Relaxed structures: P63/mmc Zn(0001) on F-43m ZnS(100)

15 cells of Zn(0001) on 6 of ZnS(100), with [11-20] along [01-1]; the film is strained by +0.1% and −3.7% in the plane and +4.0% along its normal. The learned potential PET-MAD placed the film on the substrate, for up to three pairs of terminations. DFT then relaxed up to 6 Å on each side of the interface, with the rest of the substrate held and the rest of the film rigid, and the same atoms of each slab alone.

The interface (S42Zn117), relaxed in r2SCAN+rVV10:
159
Lattice="0 7.595 0 -11.3925 -3.7975 0 0 0 43.2" pbc="T T F"
Zn -9.499 -1.897 7.069
Zn -5.702 1.901 7.069
Zn -1.904 5.698 7.069
S -7.39 -1.896 7.266
S -11.188 1.901 7.266
S -7.809 1.901 7.27
S -3.593 1.901 7.266
S -0.214 1.901 7.27
S -4.012 5.699 7.27
Zn -7.597 0.001 8.656
Zn -3.8 0.003 8.656
Zn -0.002 0.001 8.656
Zn -7.597 3.801 8.656
Zn -3.799 3.799 8.656
Zn -0.002 3.801 8.656
S -9.496 -0.014 10.007
S -5.698 0.018 10.008
S -1.901 -0.014 10.007
S -9.496 3.815 10.008
S -5.699 3.783 10.007
S -1.901 3.815 10.008
Zn -5.696 -1.899 11.347
Zn -9.493 1.899 11.347
Zn -1.898 1.899 11.347
Zn -9.493 -1.897 11.368
Zn -5.696 1.901 11.368
Zn -1.898 5.698 11.368
S -7.595 -1.899 12.69
S -7.595 1.899 12.69
S -3.797 1.899 12.69
S 0 1.899 12.69
S -3.797 5.696 12.69
S 0 5.696 12.69
Zn -7.595 0 14.033
Zn -3.797 0 14.033
Zn 0 0 14.033
Zn -7.595 3.798 14.033
Zn -3.797 3.797 14.033
Zn 0 3.798 14.033
S -9.494 0 15.376
S -5.696 0 15.376
S -1.899 0 15.376
S -9.494 3.798 15.376
S -5.696 3.797 15.376
S -1.899 3.798 15.376
Zn -9.494 -1.899 16.718
Zn -5.696 -1.899 16.718
Zn -9.494 1.899 16.718
Zn -5.696 1.899 16.718
Zn -1.899 1.899 16.718
Zn -1.899 5.696 16.718
S -7.595 -1.899 18.061
S -7.595 1.899 18.061
S -3.797 1.899 18.061
S 0 1.899 18.061
S -3.797 5.696 18.061
S 0 5.696 18.061
Zn -7.599 0 19.399
Zn -3.8 -0.001 19.398
Zn -7.599 3.795 19.4
Zn -3.802 3.796 19.398
Zn -0.003 3.797 19.391
Zn -0.002 7.592 19.417
S -9.505 -0.002 20.739
S -5.7 -0.009 20.728
S -5.7 3.777 20.731
S -1.895 3.773 20.737
S -1.915 -0.026 20.757
S -9.486 3.781 20.76
Zn -9.524 -1.892 22.079
Zn -9.505 1.871 22.105
Zn -5.699 1.881 22.078
Zn -1.887 1.888 22.09
Zn -5.703 5.683 22.054
Zn -1.9 5.652 22.087
S -7.588 -1.801 23.398
S -0.004 1.738 23.437
S -3.813 1.935 23.433
S -3.832 5.539 23.422
S -7.579 1.799 23.454
S -0.016 5.753 23.46
Zn -3.514 -0.072 24.47
Zn -0.035 3.728 24.51
Zn -7.879 3.806 24.468
Zn -0.052 7.409 25.45
Zn -6.948 -1.465 25.817
Zn -6.962 1.141 25.828
Zn -4.525 2.32 25.845
Zn -4.523 4.929 25.786
Zn -9.209 -2.735 26.525
Zn -9.121 -0.185 26.496
Zn -2.276 1.055 26.526
Zn -9.192 2.371 26.509
Zn -2.366 3.614 26.499
Zn -2.276 6.155 26.53
Zn -0.053 2.273 26.632
Zn -4.831 -0.185 26.678
Zn -6.645 3.627 26.702
Zn -0.048 4.952 26.709
Zn -7.646 2.271 28.797
Zn -3.144 2.294 28.821
Zn -9.927 -1.504 28.857
Zn -5.405 -1.53 28.874
Zn -7.639 -0.241 28.923
Zn -3.116 -0.234 28.856
Zn -9.913 1.032 28.9
Zn -5.406 1.034 28.936
Zn -0.822 1.017 28.895
Zn -9.944 3.561 28.912
Zn -7.653 4.839 28.878
Zn -3.135 4.826 28.874
Zn -0.829 6.115 28.907
Zn -5.363 3.556 28.962
Zn -0.847 3.562 28.962
Zn -9.177 -2.777 31.219
Zn -6.899 -1.511 31.219
Zn -9.177 -0.245 31.219
Zn -4.62 -0.245 31.219
Zn -6.899 1.02 31.219
Zn -2.342 1.02 31.219
Zn -9.177 2.286 31.219
Zn -4.62 2.286 31.219
Zn -0.063 2.286 31.219
Zn -6.899 3.552 31.219
Zn -2.342 3.552 31.219
Zn -4.62 4.818 31.219
Zn -0.063 4.818 31.219
Zn -2.342 6.084 31.219
Zn -0.063 7.349 31.219
Zn -9.934 -1.512 33.604
Zn -5.377 -1.512 33.604
Zn -7.655 -0.246 33.604
Zn -3.098 -0.246 33.604
Zn -9.934 1.02 33.604
Zn -5.377 1.02 33.604
Zn -0.82 1.02 33.604
Zn -7.655 2.286 33.604
Zn -3.098 2.286 33.604
Zn -9.934 3.552 33.604
Zn -5.377 3.552 33.604
Zn -0.82 3.552 33.604
Zn -7.655 4.818 33.604
Zn -3.098 4.818 33.604
Zn -0.82 6.083 33.604
Zn -9.154 -2.777 36.059
Zn -6.875 -1.511 36.059
Zn -9.154 -0.246 36.059
Zn -4.597 -0.246 36.059
Zn -6.875 1.02 36.059
Zn -2.318 1.02 36.059
Zn -9.154 2.286 36.059
Zn -4.597 2.286 36.059
Zn -0.04 2.286 36.059
Zn -6.875 3.552 36.059
Zn -2.318 3.552 36.059
Zn -4.597 4.818 36.059
Zn -0.04 4.818 36.059
Zn -2.318 6.083 36.059
Zn -0.04 7.349 36.059

The strained slab of P63/mmc Zn(0001) alone (Zn75), relaxed in r2SCAN+rVV10:
75
Lattice="0 7.595 0 -11.3925 -3.7975 0 0 0 23.04" pbc="T T F"
Zn -9.234 -2.858 6.793
Zn -6.955 -1.592 6.794
Zn -9.234 -0.326 6.793
Zn -4.677 -0.326 6.794
Zn -6.956 0.94 6.793
Zn -2.399 0.94 6.794
Zn -9.234 2.205 6.793
Zn -4.677 2.205 6.793
Zn -0.12 2.205 6.792
Zn -6.956 3.471 6.793
Zn -2.399 3.471 6.793
Zn -4.677 4.737 6.793
Zn -0.12 4.737 6.792
Zn -2.399 6.003 6.793
Zn -0.12 7.269 6.795
Zn -9.99 -1.603 9.197
Zn -5.433 -1.603 9.197
Zn -7.712 -0.337 9.196
Zn -3.154 -0.338 9.196
Zn -9.99 0.928 9.196
Zn -5.433 0.928 9.196
Zn -0.876 0.929 9.196
Zn -7.711 2.194 9.197
Zn -3.154 2.194 9.197
Zn -9.99 3.46 9.195
Zn -5.433 3.46 9.196
Zn -0.876 3.46 9.196
Zn -7.711 4.726 9.196
Zn -3.154 4.726 9.195
Zn -0.876 5.992 9.197
Zn -9.233 -2.873 11.51
Zn -6.955 -1.607 11.51
Zn -9.233 -0.342 11.51
Zn -4.676 -0.342 11.51
Zn -6.955 0.924 11.51
Zn -2.398 0.924 11.51
Zn -9.233 2.19 11.51
Zn -4.676 2.19 11.51
Zn -0.119 2.19 11.51
Zn -6.955 3.456 11.51
Zn -2.398 3.456 11.51
Zn -4.676 4.722 11.51
Zn -0.119 4.722 11.51
Zn -2.398 5.988 11.51
Zn -0.119 7.253 11.51
Zn -9.99 -1.608 13.895
Zn -5.433 -1.608 13.895
Zn -7.712 -0.342 13.895
Zn -3.155 -0.342 13.895
Zn -9.99 0.924 13.895
Zn -5.433 0.924 13.895
Zn -0.876 0.924 13.895
Zn -7.712 2.19 13.895
Zn -3.155 2.19 13.895
Zn -9.99 3.456 13.895
Zn -5.433 3.456 13.895
Zn -0.876 3.456 13.895
Zn -7.712 4.721 13.895
Zn -3.155 4.722 13.895
Zn -0.876 5.987 13.895
Zn -9.21 -2.873 16.349
Zn -6.931 -1.608 16.349
Zn -9.21 -0.342 16.349
Zn -4.653 -0.342 16.349
Zn -6.931 0.924 16.349
Zn -2.374 0.924 16.349
Zn -9.21 2.19 16.349
Zn -4.653 2.19 16.349
Zn -0.096 2.19 16.349
Zn -6.931 3.456 16.349
Zn -2.374 3.456 16.349
Zn -4.653 4.722 16.349
Zn -0.096 4.722 16.349
Zn -2.374 5.987 16.349
Zn -0.096 7.253 16.349

The interface (S42Zn117), relaxed in r2SCAN+rVV10:
159
Lattice="0 7.595 0 -11.3925 -3.7975 0 0 0 44.8" pbc="T T F"
S -7.599 1.899 7.037
S -0.004 1.899 7.037
S -3.802 5.696 7.037
Zn -3.8 -0.449 8.644
Zn -7.599 0.452 8.646
Zn -0.004 0.452 8.646
Zn -7.597 3.349 8.644
Zn -0.002 3.349 8.644
Zn -3.801 4.25 8.646
S -9.5 0.003 9.909
S -5.699 0.003 9.908
S -1.905 0.003 9.909
S -9.496 3.801 9.908
S -5.702 3.801 9.909
S -1.901 3.8 9.908
Zn -9.471 -1.896 11.262
Zn -5.725 -1.896 11.264
Zn -9.522 1.902 11.264
Zn -5.673 1.902 11.262
Zn -1.927 1.902 11.264
Zn -1.876 5.699 11.262
S -7.598 -1.898 12.618
S -7.598 1.899 12.59
S -3.8 1.899 12.618
S -0.003 1.899 12.59
S -3.8 5.696 12.59
S -0.003 5.697 12.618
Zn -7.595 0 13.945
Zn -3.797 0 13.945
Zn 0 0 13.945
Zn -7.595 3.798 13.945
Zn -3.797 3.797 13.945
Zn 0 3.798 13.945
S -9.494 0 15.287
S -5.696 0 15.287
S -1.899 0 15.287
S -9.494 3.798 15.287
S -5.696 3.797 15.287
S -1.899 3.798 15.287
Zn -9.494 -1.899 16.63
Zn -5.696 -1.899 16.63
Zn -9.494 1.899 16.63
Zn -5.696 1.899 16.63
Zn -1.899 1.899 16.63
Zn -1.899 5.696 16.63
S -7.595 -1.899 17.973
S -7.595 1.899 17.973
S -3.797 1.899 17.973
S 0 1.899 17.973
S -3.797 5.696 17.973
S 0 5.696 17.973
Zn -7.595 0 19.315
Zn -3.797 0 19.315
Zn 0 0 19.315
Zn -7.595 3.798 19.315
Zn -3.797 3.797 19.315
Zn 0 3.798 19.315
S -1.908 3.805 20.623
S -9.488 0 20.684
S -5.706 0.008 20.688
S -1.918 -0.005 20.656
S -9.491 3.8 20.656
S -5.695 3.819 20.672
Zn -9.482 -1.911 22.016
Zn -9.506 1.915 22.017
Zn -5.665 1.926 22.029
Zn -1.955 1.922 21.961
Zn -2.004 5.675 21.985
Zn -5.678 5.7 22.051
S -0.032 1.79 23.287
S -0.069 5.7 23.282
S -7.611 -1.949 23.436
S -7.61 2.037 23.381
S -3.781 1.968 23.377
S -3.817 5.724 23.442
Zn -7.084 0.052 24.3
Zn -0.489 3.744 24.287
Zn -0.601 -0.05 24.739
Zn -3.203 0.07 24.775
Zn -4.12 3.84 24.881
Zn -7.42 3.821 25.037
S -5.407 0.314 25.774
S -9.816 3.628 25.756
S -1.991 3.606 25.924
Zn -5.89 2.26 26.911
Zn -5.854 4.747 26.926
Zn -1.754 -0.271 27.016
Zn -10.419 2.094 27.43
Zn -10.495 -2.72 27.637
Zn -1.395 2.127 27.733
Zn -1.339 4.982 27.824
Zn -8.124 -1.632 27.93
Zn -7.989 3.413 27.938
Zn -5.933 -0.499 28.012
Zn -8.148 0.91 28.044
Zn -10.457 -0.287 28.087
Zn -3.68 5.954 28.137
Zn -4.041 3.441 28.187
Zn -3.615 0.957 28.27
Zn -9.043 -2.899 30.081
Zn -2.182 3.451 30.107
Zn -9.042 2.177 30.242
Zn -11.293 3.451 30.309
Zn -11.308 -1.631 30.404
Zn -4.487 -0.347 30.355
Zn -11.307 0.934 30.42
Zn -6.742 0.923 30.376
Zn -2.164 6.003 30.426
Zn -6.785 -1.652 30.51
Zn -9.041 -0.372 30.511
Zn -2.147 0.931 30.542
Zn -4.49 2.185 30.504
Zn -6.745 3.438 30.505
Zn -4.488 4.719 30.512
Zn -10.549 -2.884 32.771
Zn -8.27 -1.618 32.771
Zn -10.549 -0.352 32.771
Zn -5.992 -0.352 32.771
Zn -1.435 -0.352 32.771
Zn -8.27 0.914 32.771
Zn -3.713 0.914 32.771
Zn -10.549 2.179 32.771
Zn -5.992 2.179 32.771
Zn -1.435 2.179 32.771
Zn -8.27 3.445 32.771
Zn -3.713 3.445 32.771
Zn -5.992 4.711 32.771
Zn -1.435 4.711 32.771
Zn -3.713 5.977 32.771
Zn -9.027 -2.884 35.156
Zn -11.306 -1.618 35.156
Zn -6.748 -1.618 35.156
Zn -9.027 -0.353 35.156
Zn -4.47 -0.352 35.156
Zn -11.306 0.913 35.156
Zn -6.748 0.913 35.156
Zn -2.192 0.913 35.156
Zn -9.027 2.179 35.156
Zn -4.47 2.179 35.156
Zn -11.306 3.445 35.156
Zn -6.748 3.445 35.156
Zn -2.192 3.445 35.156
Zn -4.47 4.711 35.156
Zn -2.192 5.977 35.156
Zn -10.525 -2.884 37.611
Zn -8.247 -1.618 37.611
Zn -10.525 -0.352 37.611
Zn -5.968 -0.352 37.611
Zn -1.411 -0.352 37.611
Zn -8.247 0.913 37.611
Zn -3.69 0.913 37.611
Zn -10.525 2.179 37.611
Zn -5.968 2.179 37.611
Zn -1.411 2.179 37.611
Zn -8.247 3.445 37.611
Zn -3.69 3.445 37.611
Zn -5.968 4.711 37.611
Zn -1.411 4.711 37.611
Zn -3.69 5.977 37.611
